Relaxed surfaces of Zr3Se (P4/nmm)

Miller indices refer to the conventional cell with roughly a = 3.7 Å, c = 12.4 Å. A slab's termination, or an adsorbate's site, needn't be the most stable one. Unless it was free, the lattice is the bulk crystal's, which may come from another functional.

A (001) slab (2 Se and 6 Zr atoms), relaxed in r2SCAN:
8
Lattice="3.7121 0 0 0 3.7121 0 0 0 25.4938" pbc="T T F"
Se 2.784 2.784 7.437
Zr 0.928 0.928 8.394
Zr 2.784 2.784 10.313
Zr 0.928 0.928 12.017
Zr 2.784 2.784 13.477
Zr 0.928 0.928 15.181
Zr 2.784 2.784 17.1
Se 0.928 0.928 18.057

A (221) slab (16 Se and 48 Zr atoms), relaxed in r2SCAN with the first 24 atoms held:
64
Lattice="5.2497 0 0 2.6249 25.7437 0 0 0 25.2091" pbc="T T F"
Zr 2.625 13.081 10.722
Zr 5.25 14.729 10.891
Zr 2.625 16.696 11.093
Se 5.25 17.556 11.181
Se 2.625 19.855 11.417
Zr 5.25 20.715 11.505
Zr 2.625 22.682 11.707
Zr 5.25 24.33 11.875
Zr 5.25 0.075 12.028
Zr 2.625 1.723 12.197
Zr 5.25 3.691 12.399
Se 2.625 4.55 12.487
Se 5.25 6.849 12.722
Zr 2.625 7.709 12.81
Zr 5.25 9.677 13.012
Zr 2.625 11.325 13.181
Zr 5.25 12.813 13.334
Zr 2.625 14.461 13.503
Zr 5.25 16.429 13.704
Se 2.625 17.289 13.792
Se 5.25 19.587 14.028
Zr 2.625 20.447 14.116
Zr 5.25 22.415 14.318
Zr 2.625 24.063 14.487
Se 5.25 7.735 7.236
Zr 2.625 8.43 7.747
Zr 2.625 11.793 7.994
Zr 5.25 13.73 8.008
Zr 5.25 10.215 8.265
Se 2.625 17.691 8.326
Zr 2.625 14.949 8.388
Zr 5.25 16.911 8.609
Se 5.25 20.314 8.584
Zr 2.625 20.962 9.043
Zr 2.625 0.598 9.341
Zr 2.625 24.485 9.28
Zr 5.25 22.923 9.369
Se 5.25 4.602 9.638
Zr 5.25 1.877 9.684
Zr 2.625 3.827 9.927
Se 2.625 7.026 10.034
Zr 5.25 7.837 10.155
Zr 2.625 9.888 10.381
Zr 5.25 11.76 10.581
Zr 5.25 25.383 14.628
Zr 5.25 1.512 14.828
Zr 2.625 3.563 15.054
Se 5.25 4.374 15.175
Zr 5.25 7.573 15.282
Zr 2.625 9.523 15.525
Se 2.625 6.798 15.571
Zr 5.25 14.22 15.84
Zr 5.25 10.802 15.868
Zr 2.625 12.658 15.929
Zr 2.625 16.181 16.166
Se 5.25 16.83 16.626
Zr 5.25 20.233 16.6
Zr 2.625 22.194 16.821
Zr 2.625 1.185 16.944
Se 2.625 19.452 16.883
Zr 5.25 23.414 17.202
Zr 2.625 25.351 17.215
Zr 5.25 2.969 17.462
Se 2.625 3.665 17.973

A (312) slab (18 Se and 54 Zr atoms), relaxed in r2SCAN with the first 27 atoms held:
72
Lattice="11.7387 0 0 4.6955 13.0182 0 0 0 25.4611" pbc="T T F"
Zr 5.282 3.636 10.964
Zr 13.5 9.766 11.033
Se 7.63 8.916 11.189
Zr 11.152 2.006 11.263
Zr 5.282 0.534 11.532
Se 13.5 6.643 11.606
Zr 7.63 5.793 11.762
Zr 15.847 11.923 11.831
Zr 1.761 3.847 12.118
Zr 9.978 9.978 12.188
Se 4.109 9.127 12.344
Zr 7.63 2.218 12.417
Zr 1.761 0.746 12.687
Se 9.978 6.854 12.761
Zr 4.109 6.004 12.916
Zr 12.326 12.135 12.986
Zr 9.978 4.059 13.273
Zr 6.456 10.189 13.343
Se 12.326 9.339 13.498
Zr 4.109 2.429 13.572
Zr 9.978 0.958 13.842
Se 6.456 7.066 13.915
Zr 12.326 6.216 14.071
Zr 8.804 12.346 14.141
Zr 6.456 4.271 14.428
Zr 14.673 10.401 14.497
Se 8.804 9.551 14.653
Zr 4.106 3.009 7.856
Zr 9.92 1.297 8.149
Se 12.462 5.733 8.063
Se 6.841 10.926 8.076
Zr 8.755 12.992 8.355
Zr 6.392 4.874 8.487
Zr 12.161 3.19 8.66
Se 14.788 8.726 8.693
Zr 14.548 11.35 8.739
Zr 6.61 1.729 8.821
Zr 8.824 9.39 8.958
Zr 0.713 0.022 9.147
Se 8.75 6.232 9.143
Zr 2.963 5.281 9.476
Zr 11.025 11.518 9.63
Zr 8.88 3.504 9.815
Se 11.222 8.789 9.896
Zr 5.237 9.624 9.938
Zr 2.814 2.087 10.194
Se 5.3 6.437 10.414
Zr 11.165 5.703 10.511
Zr 8.676 0.355 10.574
Zr 7.705 11.674 10.779
Zr 12.335 2.552 14.543
Zr 6.607 1.147 14.888
Se 2.867 7.332 15.004
Zr 8.885 6.34 15.21
Zr 5.268 12.494 15.183
Zr 2.964 4.456 15.456
Zr 11.129 10.725 15.632
Se 5.321 9.673 15.899
Zr 8.8 3.055 16.003
Zr 5.09 6.504 16.248
Zr 2.736 1.241 16.326
Zr 11.444 4.604 16.442
Se 11.135 7.28 16.462
Zr 13.511 12.899 16.48
Zr 7.634 11.122 16.586
Zr 5.302 3.036 16.841
Zr 11.208 1.494 17.093
Se 7.245 5.085 17.089
Se 13.442 10.186 17.102
Zr 9.941 12.965 17.178
Zr 13.761 6.445 17.311
Zr 15.827 11.361 17.573

A (112) slab (10 Se and 30 Zr atoms), relaxed in r2SCAN with the first 16 atoms held:
40
Lattice="5.2497 0 0 0 13.8391 0 0 0 28.6954" pbc="T T F"
Zr 2.625 11.046 12.203
Se 0 4.504 12.357
Zr 2.625 5.303 12.685
Zr 0 12.579 12.831
Zr 0 7.133 13.435
Zr 2.625 0.57 13.581
Se 0 1.37 13.909
Zr 2.625 8.666 14.064
Zr 0 10.051 14.631
Se 2.625 3.508 14.786
Zr 0 4.308 15.114
Zr 2.625 11.584 15.26
Zr 2.625 6.138 15.864
Zr 0 13.413 16.01
Se 2.625 0.374 16.338
Zr 0 7.671 16.493
Se 0 6.827 7.405
Zr 2.625 7.412 8.059
Zr 0 9.007 9
Zr 2.625 10.574 9.198
Zr 0 12.417 9.748
Se 2.625 5.458 9.887
Zr 0 6.284 10.246
Zr 2.625 13.457 10.458
Zr 2.625 8.109 10.974
Se 2.625 2.216 11.228
Zr 0 1.437 11.254
Zr 0 9.865 11.653
Zr 2.625 8.851 17.042
Zr 2.625 3.44 17.441
Se 0 2.662 17.467
Zr 0 10.608 17.721
Zr 0 5.26 18.238
Zr 2.625 12.433 18.449
Se 0 13.259 18.808
Zr 2.625 6.3 18.948
Zr 0 8.143 19.498
Zr 2.625 9.71 19.696
Zr 0 11.305 20.637
Se 2.625 11.89 21.29

A (201) slab (24 Se and 72 Zr atoms), relaxed in r2SCAN with the first 36 atoms held:
96
Lattice="7.4242 0 0 0 25.8771 0 0 0 26.0211" pbc="T T F"
Se 0.928 6.814 11.174
Se 4.64 6.814 11.174
Zr 2.784 20.608 11.298
Zr 6.496 20.608 11.298
Zr 0.928 9.627 11.581
Zr 4.64 9.627 11.581
Zr 2.784 24.205 11.819
Zr 6.496 24.205 11.819
Zr 0.928 12.747 12.034
Zr 4.64 12.747 12.034
Zr 2.784 1.448 12.271
Zr 6.496 1.448 12.271
Zr 0.928 16.344 12.555
Zr 4.64 16.344 12.555
Se 2.784 4.261 12.679
Se 6.496 4.261 12.679
Se 0.928 19.486 13.011
Se 4.64 19.486 13.011
Zr 2.784 7.403 13.135
Zr 6.496 7.403 13.135
Zr 0.928 22.299 13.418
Zr 4.64 22.299 13.418
Zr 2.784 11 13.656
Zr 6.496 11 13.656
Zr 0.928 25.419 13.871
Zr 4.64 25.419 13.871
Zr 2.784 14.12 14.108
Zr 6.496 14.12 14.108
Zr 0.928 3.139 14.392
Zr 4.64 3.139 14.392
Se 2.784 16.933 14.516
Se 6.496 16.933 14.516
Se 0.928 6.282 14.847
Se 4.64 6.282 14.847
Zr 2.784 20.076 14.971
Zr 6.496 20.076 14.971
Se 0.928 7.638 7.427
Zr 0.928 10.158 7.968
Zr 2.792 21.602 7.967
Zr 6.488 21.602 7.967
Zr 4.64 10.068 8.179
Zr 2.785 24.742 8.23
Zr 6.495 24.742 8.23
Zr 4.64 13.225 8.426
Zr 0.928 13.314 8.453
Zr 2.777 2.098 8.761
Zr 6.504 2.098 8.761
Se 2.801 4.714 8.855
Se 6.48 4.714 8.855
Zr 0.928 16.502 9.115
Zr 4.64 16.496 9.1
Se 0.928 20.044 9.255
Se 4.64 20.046 9.265
Zr 2.779 7.94 9.452
Zr 6.501 7.94 9.452
Zr 0.928 22.91 9.796
Zr 4.64 22.917 9.801
Zr 2.775 11.447 9.997
Zr 6.505 11.447 9.997
Zr 0.928 0.136 10.219
Zr 4.64 0.157 10.218
Zr 2.802 14.591 10.424
Zr 6.478 14.591 10.424
Zr 0.928 3.787 10.677
Zr 4.64 3.76 10.688
Se 2.788 17.441 10.858
Se 6.493 17.441 10.858
Zr 0.928 9.136 15.24
Zr 4.64 9.097 15.237
Zr 2.784 23.624 15.466
Zr 6.496 23.624 15.466
Zr 4.64 12.215 15.688
Zr 0.928 12.252 15.675
Zr 2.784 0.853 15.89
Zr 6.496 0.853 15.89
Zr 0.928 15.863 16.29
Zr 4.64 15.866 16.291
Se 2.785 3.726 16.44
Se 6.495 3.726 16.44
Zr 2.751 7.156 16.624
Zr 6.529 7.156 16.624
Se 0.928 19.116 16.784
Se 4.64 19.116 16.785
Zr 0.928 21.709 16.942
Zr 4.64 21.709 16.942
Zr 2.759 10.38 17.283
Zr 6.522 10.38 17.283
Zr 0.928 24.912 17.459
Zr 4.64 24.911 17.459
Zr 0.928 2.165 17.727
Zr 4.64 2.157 17.728
Zr 2.779 13.631 17.662
Zr 6.501 13.631 17.662
Se 4.64 8.482 18.117
Se 2.785 16.132 18.269
Se 6.495 16.132 18.269

A (322) slab (22 Se and 66 Zr atoms), relaxed in r2SCAN with the first 36 atoms held:
88
Lattice="13.332 0 0 3.1008 13.02 0 0 0 27.0648" pbc="T T F"
Zr 9.73 1.652 11.372
Zr 4.984 8.073 11.433
Zr 8.348 4.627 11.566
Zr 3.602 11.049 11.627
Zr 12.758 0.93 11.872
Se 8.034 7.347 11.937
Zr 11.838 3.795 12.143
Se 6.331 10.399 12.078
Zr 2.917 0.099 12.449
Zr 10.764 6.697 12.388
Zr 1.535 3.074 12.644
Zr 9.381 9.672 12.582
Zr 13.792 5.976 12.889
Se 9.068 12.393 12.953
Se 4.264 2.424 13.095
Zr 12.872 8.841 13.159
Zr 11.797 11.743 13.405
Zr 3.951 5.145 13.466
Zr 7.314 1.698 13.599
Zr 2.568 8.12 13.66
Zr 14.826 11.021 13.905
Se 7.001 4.418 13.97
Se 5.298 7.47 14.111
Zr 10.805 0.866 14.176
Zr 9.73 3.768 14.421
Zr 4.984 10.19 14.482
Zr 8.348 6.743 14.615
Zr 0.501 0.145 14.677
Zr 12.758 3.047 14.922
Se 8.034 9.464 14.986
Se 6.331 12.515 15.128
Zr 11.838 5.912 15.192
Zr 10.764 8.814 15.438
Zr 2.917 2.216 15.499
Zr 9.381 11.789 15.632
Zr 1.535 5.191 15.693
Se 7.392 0.255 7.641
Zr 10.832 10.615 7.89
Zr 13.923 9.882 8.444
Zr 2.944 11.986 8.65
Zr 8.557 2.481 8.715
Se 8.376 5.19 8.693
Se 6.049 8.443 8.791
Zr 12.87 12.611 8.791
Zr 3.508 9.088 9.004
Zr 11.807 1.823 9.096
Zr 10.905 4.631 9.483
Zr 5.942 11.026 9.547
Zr 9.462 7.511 9.627
Zr 1.509 1.009 9.698
Se 4.172 0.4 9.82
Zr 14.073 3.853 9.839
Se 9.037 10.241 9.82
Zr 12.608 6.926 9.851
Zr 3.888 3.038 10.538
Zr 11.809 9.814 10.494
Zr 10.247 12.661 10.488
Zr 2.531 5.929 10.719
Se 6.972 2.354 10.881
Se 5.208 5.375 10.932
Zr 14.744 8.635 11.037
Zr 14.156 11.666 11.102
Zr 13.542 8.197 15.963
Zr 12.954 11.228 16.028
Se 6.056 1.467 16.133
Se 4.293 4.488 16.184
Zr 8.734 0.914 16.345
Zr 7.377 3.804 16.526
Zr 4.119 7.201 16.576
Zr 2.557 10.048 16.571
Zr 10.523 2.989 17.225
Se 7.093 6.443 17.245
Se 5.328 9.621 17.245
Zr 15.09 12.937 17.214
Zr 9.756 5.834 17.367
Zr 4.903 12.351 17.438
Zr 8.423 8.836 17.518
Zr 13.692 2.211 17.582
Zr 12.79 5.019 17.969
Zr 10.858 10.774 18.061
Zr 2.708 4.361 18.35
Zr 14.828 7.251 18.274
Se 8.316 11.42 18.274
Se 2.889 1.652 18.371
Zr 11.421 7.876 18.415
Zr 13.774 9.98 18.62
Zr 3.533 9.248 19.175
Se 3.873 6.587 19.424

A (111) slab (8 Se and 24 Zr atoms), relaxed in r2SCAN with the first 12 atoms held:
32
Lattice="5.2497 0 0 2.6249 13.071 0 0 0 24.8215" pbc="T T F"
Zr 2.625 9.397 10.642
Zr 5.25 11.02 10.975
Zr 2.625 12.486 11.275
Zr 2.625 1.038 11.608
Zr 5.25 2.975 12.005
Se 2.625 3.822 12.179
Se 5.25 6.086 12.643
Zr 2.625 6.933 12.816
Zr 5.25 8.87 13.213
Zr 2.625 10.493 13.546
Zr 5.25 11.959 13.847
Zr 5.25 0.511 14.179
Se 5.25 7.535 7.292
Zr 2.625 8.208 7.849
Zr 5.25 10.085 8.189
Zr 2.625 11.361 8.258
Zr 2.625 0.086 8.771
Zr 5.25 1.511 9.35
Se 5.25 4.226 9.353
Zr 2.625 3.451 9.578
Se 2.625 6.6 10.005
Zr 5.25 7.428 10.18
Zr 2.625 2.481 14.642
Se 5.25 3.309 14.817
Zr 5.25 6.458 15.243
Se 2.625 5.683 15.468
Zr 2.625 8.397 15.472
Zr 5.25 9.822 16.05
Zr 2.625 11.618 16.564
Zr 5.25 12.894 16.632
Zr 5.25 1.7 16.973
Se 2.625 2.374 17.53

A (223) slab (18 Se and 54 Zr atoms), relaxed in r2SCAN with the first 30 atoms held:
72
Lattice="5.2497 0 0 2.6249 26.7928 0 0 0 28.1199" pbc="T T F"
Se 2.625 3.087 11.839
Zr 2.625 11.797 11.771
Zr 5.25 21.794 12.099
Zr 5.25 13.381 12.258
Se 5.25 5.295 12.518
Zr 2.625 23.378 12.586
Zr 2.625 6.122 12.772
Zr 2.625 15.271 12.839
Zr 5.25 24.808 13.025
Se 5.25 16.097 13.093
Zr 5.25 8.012 13.353
Zr 2.625 26.391 13.512
Zr 2.625 9.596 13.84
Se 2.625 18.306 13.772
Zr 5.25 19.132 14.026
Zr 2.625 1.489 14.094
Se 5.25 2.315 14.348
Zr 5.25 11.026 14.28
Zr 2.625 21.023 14.608
Zr 2.625 12.609 14.767
Se 2.625 4.524 15.027
Zr 5.25 22.606 15.095
Zr 5.25 5.35 15.281
Zr 5.25 14.5 15.348
Zr 2.625 24.036 15.534
Se 2.625 15.326 15.602
Zr 2.625 7.24 15.862
Zr 5.25 25.62 16.021
Zr 5.25 8.824 16.349
Se 5.25 17.535 16.281
Se 5.25 7.171 7.374
Zr 2.625 7.811 7.971
Se 2.625 20.282 8.586
Zr 5.25 9.483 8.767
Zr 2.625 11.062 8.824
Zr 5.25 12.948 9.207
Zr 5.25 20.893 9.209
Zr 2.625 22.741 9.715
Zr 2.625 14.056 9.819
Zr 5.25 24 9.926
Se 2.625 6.025 9.965
Zr 5.25 6.881 10.252
Se 2.625 16.732 10.314
Zr 5.25 15.926 10.436
Zr 2.625 25.729 10.613
Zr 2.625 8.764 10.808
Se 5.25 19.075 11.192
Zr 2.625 0.353 11.325
Zr 5.25 10.57 11.334
Zr 2.625 19.898 11.449
Zr 5.25 2.246 11.75
Zr 2.625 18.375 16.37
Zr 5.25 0.724 16.671
Zr 2.625 10.051 16.786
Zr 5.25 20.268 16.795
Se 2.625 1.546 16.928
Zr 5.25 11.857 17.312
Zr 2.625 21.685 17.507
Zr 2.625 4.695 17.684
Se 5.25 3.889 17.806
Zr 2.625 13.74 17.868
Se 5.25 14.596 18.155
Zr 5.25 23.414 18.194
Zr 5.25 6.565 18.301
Zr 2.625 24.673 18.405
Zr 2.625 7.673 18.913
Zr 5.25 26.52 18.911
Zr 5.25 9.56 19.296
Zr 2.625 11.138 19.353
Se 5.25 0.339 19.534
Zr 5.25 12.811 20.148
Se 2.625 13.45 20.746

A (110) slab (8 Se and 24 Zr atoms), relaxed in r2SCAN with the first 16 atoms held:
32
Lattice="5.2497 0 0 0 12.8047 0 0 0 22.8746" pbc="T T F"
Zr 2.625 0.748 10.125
Zr 0 2.405 10.125
Zr 2.625 4.383 10.125
Se 0 5.247 10.125
Se 2.625 7.558 10.125
Zr 0 8.422 10.125
Zr 2.625 10.4 10.125
Zr 0 12.057 10.125
Zr 0 0.748 12.75
Zr 2.625 2.405 12.75
Zr 0 4.383 12.75
Se 2.625 5.247 12.75
Se 0 7.558 12.75
Zr 2.625 8.422 12.75
Zr 0 10.4 12.75
Zr 2.625 12.057 12.75
Se 2.625 5.052 7.271
Se 0 7.752 7.271
Zr 0 0.94 7.46
Zr 2.625 11.865 7.46
Zr 0 4.327 7.643
Zr 2.625 8.478 7.643
Zr 2.625 2.352 7.704
Zr 0 10.453 7.704
Zr 0 2.352 15.171
Zr 2.625 4.327 15.231
Zr 0 8.478 15.231
Zr 2.625 10.453 15.171
Zr 2.625 0.94 15.414
Zr 0 11.865 15.414
Se 0 5.052 15.604
Se 2.625 7.752 15.604

A (313) slab (20 Se and 60 Zr atoms), relaxed in r2SCAN with the first 30 atoms held:
80
Lattice="11.7387 0 0 1.1739 13.2802 0 0 0 26.3791" pbc="T T F"
Zr 9.978 1.769 11.124
Se 8.804 10.4 11.185
Zr 6.456 5.12 11.42
Zr 4.109 0.171 11.564
Se 2.935 8.172 11.798
Zr 0.587 3.523 11.859
Zr 8.804 7.338 12.027
Zr 11.152 11.545 12.088
Zr 6.456 2.08 12.256
Se 5.282 10.711 12.317
Zr 2.935 5.432 12.552
Zr 0.587 0.483 12.695
Se 11.152 8.483 12.93
Zr 8.804 3.834 12.991
Zr 5.282 7.65 13.159
Zr 7.63 11.856 13.22
Zr 2.935 2.392 13.388
Se 1.761 11.023 13.449
Zr 11.152 5.743 13.684
Zr 8.804 0.794 13.827
Zr 5.282 4.145 14.123
Se 7.63 8.794 14.062
Zr 1.761 7.961 14.291
Zr 4.109 12.167 14.352
Zr 11.152 2.703 14.52
Se 9.978 11.334 14.581
Zr 7.63 6.054 14.815
Zr 5.282 1.105 14.959
Se 4.109 9.106 15.194
Zr 1.761 4.457 15.255
Zr 11.216 5.78 7.923
Se 7.988 12.248 7.975
Zr 8.858 0.774 8.05
Se 1.873 6.91 8.286
Zr 5.424 4.259 8.411
Se 4.233 10.388 8.549
Zr 11.172 2.799 8.561
Zr 4.137 13.036 8.617
Zr 7.594 6.252 8.838
Zr 9.997 10.735 8.923
Zr 1.885 4.263 9.039
Zr 5.634 1.212 9.091
Zr 8.027 3.281 9.223
Se 9.896 7.698 9.341
Zr 12.209 12.787 9.384
Zr 4.132 6.559 9.807
Se 12.413 10.109 9.899
Zr 6.42 11.104 9.885
Zr 1.479 1.32 10.274
Zr 10.055 4.988 10.448
Se 6.42 7.89 10.632
Zr 8.899 13.105 10.646
Zr 3.991 3.224 10.761
Zr 12.296 7.183 10.784
Zr 2.971 11.256 10.886
Zr 9.942 8.25 15.493
Zr 7.748 3.002 15.618
Zr 12.355 12.323 15.595
Zr 4.014 6.401 15.733
Se 6.493 11.616 15.747
Zr 1.683 1.237 15.931
Zr 10.26 4.906 16.105
Zr 6.492 8.402 16.494
Se 12.238 9.397 16.48
Zr 8.781 12.947 16.572
Zr 0.703 6.719 16.995
Se 3.017 11.808 17.038
Zr 3.711 2.945 17.156
Zr 9.854 1.963 17.34
Zr 6.105 5.013 17.288
Zr 2.915 8.77 17.456
Zr 5.318 13.254 17.541
Zr 0.567 3.426 17.818
Zr 8.776 6.47 17.762
Se 8.679 9.118 17.83
Zr 6.314 1.967 17.968
Se 11.04 12.596 18.093
Zr 2.881 5.452 18.329
Se 4.925 7.258 18.404
Zr 0.522 0.445 18.456
